Relaxed crystal structures

MnSn(BO3)2 (R-3), relaxed in PBE:
{"group": "R-3", "cell": {"a": 4.82, "c": 15.544}, "sites": [["Mn", "3a", 0, 0, 0], ["Sn", "3b", 0, 0, 0.5], ["B", "6c", 0, 0, 0.2451], ["O", "18f", 0.0097, 0.2923, 0.2462]]}
